Relaxed structures from a DFT study of S on Mo's site in free-standing monolayer MoS2 (2H) under 2% biaxial compression

They can include metastable forms and reference structures, such as a clean host or a free molecule. Learned potentials proposed many of the starting structures, and made any amorphous part.

A slab (Mo35S73, charge -1, net moment 1 μB), relaxed in HSE06:
108
Lattice="18.5239 0 0 -9.262 16.0422 0 0 0 19" pbc="T T F"
S -7.65 15.117 7.843
S 0.002 1.889 7.854
S 7.634 15.104 7.852
S 3.108 1.798 7.985
S 6.19 1.783 8.005
S 9.268 1.781 8.02
S 12.351 1.781 8.017
S 15.445 1.78 8.024
S 10.811 4.449 8.023
S -1.544 4.488 7.986
S 1.547 4.491 7.979
S 4.641 4.463 8.002
S 7.725 4.452 8.018
S 13.893 4.451 8.014
S -3.088 7.14 8.006
S -0.001 7.148 7.999
S 3.088 7.142 7.999
S 6.176 7.124 8.008
S 9.266 7.117 8.014
S 12.354 7.119 8.013
S -4.626 9.801 8.001
S -1.544 9.81 8.006
S 1.539 9.81 8.005
S 4.622 9.799 7.998
S 7.711 9.782 7.994
S 10.816 9.781 7.994
S 9.261 12.431 7.958
S -6.163 12.466 7.971
S -3.084 12.477 8.002
S -0.003 12.478 8.008
S 3.076 12.473 8.002
S 6.152 12.46 7.973
S -4.616 15.147 7.977
S -1.539 15.149 8.008
S 1.537 15.149 8.012
S 4.61 15.139 7.986
S -0.002 0.008 8.7
Mo 1.567 2.708 9.544
Mo 9.263 10.678 9.548
Mo 7.726 13.327 9.526
Mo 10.791 13.344 9.526
Mo -6.166 16.038 9.544
Mo -1.529 2.72 9.571
Mo 4.638 2.674 9.562
Mo 7.722 2.67 9.585
Mo 10.812 2.667 9.59
Mo 13.901 2.667 9.581
Mo 6.176 5.346 9.579
Mo 9.266 5.342 9.588
Mo 12.356 5.343 9.587
Mo -3.082 5.357 9.57
Mo 0.001 5.364 9.565
Mo 3.086 5.358 9.561
Mo -4.63 8.025 9.576
Mo -1.544 8.03 9.574
Mo 1.544 8.029 9.571
Mo 4.631 8.023 9.572
Mo 7.718 8.014 9.575
Mo 10.81 8.014 9.577
Mo -6.173 10.697 9.558
Mo -3.089 10.698 9.572
Mo -0.002 10.698 9.577
Mo 3.085 10.694 9.572
Mo 6.169 10.692 9.557
Mo -4.639 13.373 9.558
Mo -1.546 13.368 9.576
Mo 1.539 13.366 9.577
Mo 4.626 13.365 9.563
Mo -3.09 16.037 9.567
Mo -0.001 16.039 9.583
Mo 3.087 16.033 9.575
Mo 6.154 16.001 9.571
S -7.785 15.181 11.049
S 0.009 1.823 11.092
S 3.065 1.775 11.105
S 6.165 1.776 11.141
S 15.48 1.76 11.122
S 13.91 4.449 11.148
S -1.533 4.469 11.143
S 1.543 4.454 11.129
S 4.622 4.451 11.136
S -3.085 7.134 11.143
S 0.002 7.137 11.139
S 3.086 7.13 11.138
S 6.172 7.131 11.144
S 9.263 7.132 11.149
S 12.355 7.131 11.149
S -4.639 9.814 11.138
S -1.548 9.809 11.145
S 1.544 9.806 11.143
S 4.636 9.808 11.137
S 7.72 9.808 11.129
S 10.805 9.809 11.131
S -6.202 12.496 11.119
S -3.102 12.484 11.135
S -0.005 12.478 11.147
S 3.091 12.475 11.139
S 6.194 12.485 11.121
S 9.26 12.48 11.093
S -1.555 15.149 11.145
S 1.545 15.146 11.148
S 4.634 15.135 11.147
S 7.742 15.148 11.061
S -4.656 15.153 11.131
S 9.263 1.776 11.155
S 12.365 1.771 11.151
S 7.716 4.453 11.153
S 10.813 4.452 11.157

A slab (Mo35S73, charge +2), relaxed in rev-vdW-DF2:
108
Lattice="18.6397 0 0 -9.3199 16.1425 0 0 0 19" pbc="T T F"
S 3.137 1.808 7.892
S 6.233 1.802 7.91
S 9.325 1.797 7.911
S 12.421 1.792 7.905
S 15.548 1.778 7.9
S -0.022 1.88 7.896
S -1.553 4.535 7.881
S 1.574 4.503 7.9
S 4.679 4.494 7.906
S 7.779 4.489 7.906
S 10.875 4.486 7.909
S 13.974 4.483 7.901
S -3.114 7.183 7.904
S 0.002 7.187 7.902
S 3.112 7.179 7.901
S 6.224 7.176 7.904
S 9.326 7.177 7.91
S 12.424 7.177 7.906
S -4.662 9.862 7.914
S -1.557 9.867 7.907
S 1.545 9.863 7.904
S 4.651 9.856 7.904
S 7.774 9.867 7.908
S 10.867 9.869 7.919
S -6.175 12.531 7.906
S 3.083 12.544 7.907
S 6.179 12.533 7.903
S -3.098 12.554 7.914
S -0.008 12.553 7.91
S 9.309 12.587 7.948
S -7.712 15.164 7.91
S -4.632 15.248 7.912
S -1.545 15.248 7.912
S 1.537 15.243 7.913
S 4.584 15.219 7.894
S 7.656 15.198 7.928
Mo 3.16 0.015 9.503
Mo 6.23 0.008 9.504
Mo 9.318 0.005 9.507
Mo 12.405 0.002 9.506
S 0.591 0.34 9.496
Mo 1.592 2.728 9.495
Mo 4.682 2.703 9.5
Mo 7.779 2.7 9.503
Mo 10.877 2.692 9.501
Mo 13.982 2.682 9.488
Mo -1.573 2.77 9.483
Mo -3.109 5.386 9.49
Mo 0.007 5.392 9.491
Mo 3.122 5.391 9.496
Mo 6.227 5.387 9.498
Mo 9.326 5.384 9.501
Mo 12.429 5.384 9.497
Mo -1.557 8.073 9.496
Mo 1.556 8.071 9.495
Mo 4.663 8.067 9.494
Mo 7.77 8.074 9.5
Mo 10.877 8.072 9.504
Mo 13.975 8.069 9.5
Mo 6.205 10.742 9.496
Mo -6.21 10.757 9.51
Mo -3.107 10.758 9.505
Mo -0.005 10.759 9.501
Mo 3.095 10.752 9.498
Mo 9.313 10.768 9.513
Mo -7.707 13.395 9.516
Mo 1.54 13.447 9.503
Mo 4.63 13.434 9.501
Mo 7.683 13.429 9.538
Mo -4.647 13.453 9.509
Mo -1.552 13.455 9.506
Mo 6.152 16.082 9.464
S 3.133 1.812 11.107
S 6.231 1.805 11.095
S 9.327 1.802 11.097
S 12.432 1.8 11.093
S 15.555 1.769 11.053
S -0.045 1.878 11.086
S -1.555 4.529 11.093
S 1.569 4.505 11.088
S 4.677 4.497 11.091
S 7.777 4.492 11.095
S 10.879 4.488 11.091
S 13.98 4.477 11.082
S -3.11 7.174 11.087
S 0.003 7.182 11.086
S 3.113 7.179 11.089
S 6.219 7.177 11.09
S 9.323 7.175 11.093
S 12.428 7.172 11.095
S -4.657 9.855 11.097
S -1.554 9.86 11.094
S 1.548 9.858 11.091
S 4.649 9.852 11.089
S 7.762 9.861 11.096
S 10.869 9.861 11.099
S -6.169 12.53 11.119
S -0.006 12.549 11.097
S 3.085 12.541 11.095
S 6.152 12.502 11.107
S -3.095 12.551 11.099
S 9.315 12.577 11.101
S -7.703 15.184 11.101
S -1.546 15.249 11.1
S 1.541 15.242 11.098
S 4.623 15.227 11.098
S 7.668 15.173 11.075
S -4.633 15.254 11.1

A slab (Mo35S73, charge +1, net moment 1 μB), relaxed in rev-vdW-DF2:
108
Lattice="18.6397 0 0 -9.3199 16.1425 0 0 0 19" pbc="T T F"
S 3.129 1.807 7.898
S 6.229 1.802 7.909
S 9.326 1.797 7.91
S 12.425 1.793 7.909
S 15.544 1.779 7.923
S -0.026 1.88 7.901
S -1.556 4.526 7.9
S 1.569 4.509 7.906
S 4.675 4.494 7.91
S 7.776 4.489 7.909
S 10.877 4.486 7.911
S 13.979 4.481 7.912
S -3.111 7.18 7.91
S 0.002 7.185 7.91
S 3.111 7.181 7.909
S 6.22 7.177 7.91
S 9.324 7.176 7.911
S 12.427 7.174 7.909
S -4.657 9.858 7.91
S -1.555 9.863 7.909
S 1.547 9.863 7.909
S 4.65 9.856 7.909
S 7.766 9.863 7.909
S 10.871 9.864 7.912
S -6.179 12.532 7.9
S 3.088 12.544 7.908
S 6.176 12.524 7.904
S -3.097 12.551 7.909
S -0.005 12.551 7.909
S 9.312 12.57 7.922
S -7.706 15.18 7.903
S -4.631 15.246 7.905
S -1.546 15.246 7.908
S 1.541 15.241 7.909
S 4.614 15.228 7.904
S 7.688 15.2 7.933
Mo 3.162 0.002 9.5
Mo 6.229 0.005 9.501
Mo 9.318 0.002 9.501
Mo 12.404 -0.001 9.501
S 0.597 0.342 9.499
Mo 1.583 2.737 9.5
Mo 4.679 2.701 9.501
Mo 7.777 2.697 9.501
Mo 10.877 2.692 9.501
Mo 13.98 2.683 9.501
Mo -1.578 2.757 9.5
Mo -3.11 5.392 9.501
Mo 0.007 5.394 9.501
Mo 3.12 5.392 9.501
Mo 6.225 5.386 9.501
Mo 9.326 5.384 9.502
Mo 12.429 5.382 9.502
Mo -1.556 8.073 9.502
Mo 1.555 8.073 9.502
Mo 4.661 8.069 9.502
Mo 7.771 8.073 9.501
Mo 10.876 8.071 9.501
Mo 13.978 8.07 9.502
Mo 6.201 10.743 9.501
Mo -6.206 10.754 9.501
Mo -3.106 10.758 9.501
Mo -0.005 10.759 9.502
Mo 3.097 10.754 9.502
Mo 9.314 10.764 9.501
Mo -7.723 13.396 9.5
Mo 1.542 13.447 9.502
Mo 4.633 13.436 9.501
Mo 7.705 13.441 9.501
Mo -4.645 13.451 9.501
Mo -1.551 13.452 9.501
Mo 6.174 16.092 9.5
S 3.128 1.806 11.102
S 6.228 1.801 11.092
S 9.326 1.797 11.092
S 12.426 1.793 11.094
S 15.545 1.778 11.078
S -0.028 1.878 11.097
S -1.556 4.525 11.102
S 1.568 4.508 11.096
S 4.675 4.493 11.092
S 7.776 4.489 11.094
S 10.877 4.486 11.092
S 13.979 4.481 11.09
S -3.111 7.18 11.094
S 0.002 7.184 11.094
S 3.111 7.18 11.094
S 6.22 7.177 11.093
S 9.324 7.176 11.092
S 12.426 7.174 11.094
S -4.657 9.858 11.093
S -1.555 9.864 11.094
S 1.547 9.863 11.094
S 4.65 9.856 11.094
S 7.766 9.863 11.093
S 10.871 9.864 11.09
S -6.179 12.533 11.102
S 3.088 12.544 11.095
S 6.176 12.524 11.097
S -3.097 12.552 11.093
S -0.005 12.551 11.094
S 9.312 12.571 11.079
S -7.709 15.181 11.096
S -4.632 15.246 11.095
S -1.546 15.246 11.094
S 1.541 15.241 11.094
S 4.615 15.228 11.097
S 7.689 15.2 11.067

A slab (Mo35S73), relaxed in rev-vdW-DF2:
108
Lattice="18.6397 0 0 -9.3199 16.1425 0 0 0 19" pbc="T T F"
S 3.118 1.801 7.907
S 6.223 1.799 7.91
S 9.325 1.795 7.91
S 12.424 1.792 7.909
S 15.534 1.785 7.917
S -0.022 1.882 7.9
S -1.558 4.52 7.907
S 1.564 4.518 7.902
S 4.67 4.491 7.91
S 7.773 4.488 7.909
S 10.876 4.486 7.909
S 13.98 4.485 7.912
S -3.109 7.183 7.907
S 0.001 7.188 7.908
S 3.11 7.184 7.908
S 6.217 7.177 7.91
S 9.323 7.175 7.909
S 12.427 7.174 7.909
S -4.654 9.858 7.907
S -1.553 9.865 7.908
S 1.549 9.866 7.908
S 4.651 9.86 7.906
S 7.764 9.863 7.909
S 10.874 9.863 7.912
S -6.186 12.534 7.906
S -3.095 12.549 7.908
S 3.094 12.548 7.907
S 6.188 12.533 7.907
S -0.001 12.552 7.907
S 9.312 12.558 7.915
S -7.705 15.183 7.903
S -4.626 15.238 7.901
S -1.544 15.244 7.908
S 1.545 15.241 7.906
S 4.628 15.235 7.907
S 7.724 15.22 7.949
Mo 6.229 0.002 9.5
Mo 9.321 0 9.499
S 0.621 0.357 9.499
Mo 4.674 2.699 9.5
Mo 7.774 2.694 9.499
Mo 10.876 2.693 9.499
Mo 13.978 2.685 9.5
Mo 17.049 2.739 9.5
Mo 1.565 2.756 9.5
Mo -3.11 5.399 9.5
Mo 0.007 5.401 9.5
Mo 3.116 5.394 9.5
Mo 6.221 5.385 9.5
Mo 9.324 5.383 9.499
Mo 12.428 5.382 9.5
Mo -4.659 8.072 9.5
Mo -1.555 8.076 9.5
Mo 1.554 8.078 9.5
Mo 4.66 8.072 9.5
Mo 7.77 8.071 9.499
Mo 10.875 8.071 9.5
Mo -6.2 10.75 9.5
Mo 6.2 10.746 9.499
Mo -3.104 10.758 9.5
Mo -0.003 10.761 9.5
Mo 3.099 10.758 9.499
Mo 9.315 10.761 9.499
Mo -4.641 13.449 9.5
Mo 1.546 13.448 9.499
Mo 4.639 13.44 9.499
Mo 7.732 13.45 9.498
Mo 10.895 13.394 9.5
Mo -1.548 13.45 9.5
Mo -6.151 16.121 9.5
Mo 3.086 16.139 9.499
Mo 6.194 16.111 9.498
S 7.726 15.222 11.046
S 3.118 1.801 11.092
S 6.224 1.799 11.089
S 9.325 1.795 11.089
S 12.424 1.792 11.09
S 15.534 1.784 11.082
S -0.022 1.881 11.1
S -1.558 4.52 11.094
S 1.564 4.518 11.098
S 4.67 4.491 11.09
S 7.773 4.487 11.09
S 10.876 4.486 11.089
S 13.979 4.484 11.087
S -3.109 7.183 11.093
S 0.001 7.188 11.092
S 3.11 7.184 11.091
S 6.218 7.178 11.089
S 9.323 7.175 11.089
S 12.427 7.174 11.09
S -4.654 9.859 11.093
S -1.553 9.866 11.092
S 1.55 9.867 11.092
S 4.652 9.861 11.092
S 7.764 9.863 11.09
S 10.873 9.864 11.087
S -6.186 12.534 11.094
S -3.095 12.55 11.092
S 3.095 12.549 11.091
S 6.189 12.534 11.09
S -0.001 12.552 11.092
S 9.311 12.558 11.083
S -7.705 15.183 11.097
S -4.626 15.238 11.098
S -1.544 15.244 11.091
S 1.545 15.241 11.092
S 4.629 15.235 11.091

A slab (Mo35S73, charge -1, net moment 1 μB), relaxed in rev-vdW-DF2:
108
Lattice="18.6397 0 0 -9.3199 16.1425 0 0 0 19" pbc="T T F"
S 3.107 1.794 7.909
S 6.217 1.796 7.909
S 9.323 1.794 7.91
S 12.427 1.791 7.909
S 15.534 1.779 7.92
S -0.028 1.861 7.893
S -1.556 4.515 7.897
S 1.557 4.51 7.904
S 4.663 4.487 7.91
S 7.771 4.486 7.909
S 10.877 4.485 7.91
S 13.983 4.484 7.912
S -3.108 7.181 7.907
S -0.001 7.186 7.907
S 3.107 7.181 7.908
S 6.214 7.177 7.91
S 9.323 7.177 7.91
S 12.429 7.175 7.909
S -4.655 9.861 7.907
S -1.553 9.865 7.906
S 1.548 9.865 7.907
S 4.652 9.863 7.906
S 7.764 9.866 7.909
S 10.875 9.868 7.911
S -6.189 12.538 7.896
S -3.097 12.549 7.906
S 3.094 12.548 7.905
S 6.195 12.545 7.909
S -0.002 12.551 7.906
S 9.307 12.562 7.917
S -7.725 15.19 7.894
S -4.636 15.236 7.903
S -1.547 15.243 7.908
S 1.548 15.24 7.906
S 4.641 15.235 7.909
S 7.724 15.222 7.919
Mo 6.224 -0.001 9.498
S 0.591 0.342 9.501
Mo 1.553 2.746 9.499
Mo 4.667 2.694 9.499
Mo 7.77 2.692 9.498
Mo 10.875 2.691 9.498
Mo 13.978 2.687 9.499
Mo 17.05 2.747 9.5
Mo -3.103 5.397 9.499
Mo 0.002 5.398 9.5
Mo 3.111 5.391 9.499
Mo 6.216 5.383 9.498
Mo 9.323 5.383 9.498
Mo 12.43 5.383 9.499
Mo -4.657 8.073 9.499
Mo -1.555 8.077 9.499
Mo 1.552 8.076 9.499
Mo 4.658 8.072 9.498
Mo 7.768 8.072 9.498
Mo 10.877 8.073 9.498
Mo -6.198 10.757 9.498
Mo -3.103 10.758 9.498
Mo -0.004 10.76 9.498
Mo 3.097 10.758 9.498
Mo 6.198 10.752 9.498
Mo 9.316 10.761 9.498
Mo -4.644 13.446 9.498
Mo -1.55 13.448 9.498
Mo 1.545 13.446 9.498
Mo 4.639 13.44 9.498
Mo 10.901 13.392 9.499
Mo 7.741 13.45 9.498
Mo -6.165 16.114 9.499
Mo 0 16.14 9.498
Mo 3.09 16.135 9.499
Mo 6.199 16.119 9.499
S 3.108 1.794 11.089
S 6.218 1.796 11.087
S 9.323 1.794 11.087
S 12.426 1.791 11.088
S 15.533 1.778 11.08
S -0.027 1.861 11.107
S -1.556 4.516 11.103
S 1.557 4.51 11.095
S 4.664 4.487 11.087
S 7.771 4.486 11.087
S 10.877 4.485 11.087
S 13.983 4.484 11.086
S -3.108 7.182 11.091
S -0.001 7.187 11.091
S 3.107 7.182 11.089
S 6.215 7.177 11.087
S 9.323 7.177 11.086
S 12.428 7.176 11.088
S -4.655 9.861 11.09
S -1.553 9.866 11.091
S 1.549 9.866 11.09
S 4.652 9.863 11.09
S 7.764 9.866 11.087
S 10.875 9.867 11.085
S -6.189 12.538 11.101
S -3.097 12.549 11.09
S 3.094 12.548 11.091
S 6.195 12.544 11.088
S -0.002 12.551 11.09
S 9.307 12.561 11.08
S -7.724 15.189 11.105
S -4.635 15.236 11.094
S -1.547 15.243 11.088
S 1.548 15.24 11.09
S 4.641 15.235 11.088
S 7.724 15.221 11.079

A slab (Mo35S73, charge -2), relaxed in rev-vdW-DF2:
108
Lattice="18.6397 0 0 -9.3199 16.1425 0 0 0 19" pbc="T T F"
S -0.037 1.843 7.892
S 3.096 1.787 7.911
S 6.212 1.792 7.911
S 9.323 1.792 7.911
S 12.431 1.79 7.911
S 15.536 1.777 7.924
S -1.555 4.516 7.885
S 1.55 4.504 7.906
S 4.658 4.483 7.912
S 7.769 4.485 7.911
S 10.879 4.484 7.912
S 13.987 4.484 7.912
S -3.105 7.181 7.909
S -0.002 7.184 7.908
S 3.105 7.18 7.91
S 6.213 7.177 7.911
S 9.324 7.178 7.912
S 12.431 7.176 7.91
S -4.653 9.862 7.909
S -1.552 9.865 7.906
S 1.549 9.865 7.908
S 4.654 9.867 7.909
S 7.766 9.869 7.911
S 10.877 9.87 7.912
S -6.187 12.537 7.884
S -3.099 12.548 7.908
S 3.093 12.547 7.903
S -0.001 12.551 7.907
S 6.202 12.557 7.913
S 9.307 12.565 7.923
S -7.745 15.189 7.893
S -4.645 15.233 7.905
S -1.549 15.241 7.909
S 1.553 15.239 7.909
S 4.657 15.234 7.913
S 7.722 15.219 7.887
S 0.559 0.322 9.502
Mo 1.541 2.738 9.5
Mo 4.66 2.69 9.499
Mo 7.767 2.689 9.499
Mo 10.875 2.689 9.499
Mo 13.981 2.689 9.5
Mo -1.588 2.763 9.501
Mo -3.095 5.396 9.5
Mo -0.005 5.396 9.5
Mo 3.106 5.389 9.5
Mo 6.213 5.381 9.499
Mo 9.323 5.382 9.499
Mo 12.433 5.384 9.5
Mo -4.656 8.073 9.5
Mo -1.554 8.079 9.5
Mo 1.55 8.076 9.5
Mo 4.657 8.073 9.499
Mo 7.767 8.072 9.499
Mo 10.879 8.074 9.499
Mo -6.195 10.764 9.5
Mo -3.1 10.757 9.499
Mo -0.003 10.76 9.499
Mo 3.097 10.758 9.499
Mo 6.2 10.758 9.499
Mo 9.32 10.762 9.5
Mo -7.722 13.385 9.5
Mo -4.649 13.44 9.499
Mo -1.55 13.446 9.499
Mo 1.545 13.444 9.499
Mo 4.637 13.438 9.5
Mo 7.752 13.451 9.5
Mo -6.178 16.107 9.499
Mo -3.1 16.137 9.499
Mo 0 16.138 9.499
Mo 3.097 16.132 9.5
Mo 6.206 16.129 9.501
S -0.036 1.841 11.108
S 3.097 1.787 11.088
S 6.212 1.792 11.086
S 9.322 1.792 11.087
S 12.43 1.79 11.088
S 15.535 1.777 11.077
S -1.555 4.516 11.116
S 1.551 4.504 11.094
S 4.659 4.483 11.087
S 7.769 4.485 11.087
S 10.879 4.484 11.086
S 13.986 4.484 11.087
S -3.105 7.182 11.09
S -0.002 7.185 11.091
S 3.105 7.18 11.089
S 6.213 7.177 11.087
S 9.323 7.178 11.086
S 12.43 7.176 11.089
S -4.653 9.862 11.09
S -1.552 9.866 11.093
S 1.549 9.866 11.091
S 4.654 9.867 11.09
S 7.766 9.869 11.088
S 10.877 9.87 11.087
S -6.186 12.537 11.116
S -3.099 12.549 11.091
S 3.093 12.547 11.095
S -0.002 12.551 11.091
S 6.202 12.556 11.087
S 9.307 12.564 11.077
S -7.745 15.19 11.106
S -4.644 15.233 11.094
S -1.549 15.241 11.089
S 1.552 15.239 11.09
S 4.656 15.234 11.087
S 7.721 15.218 11.116
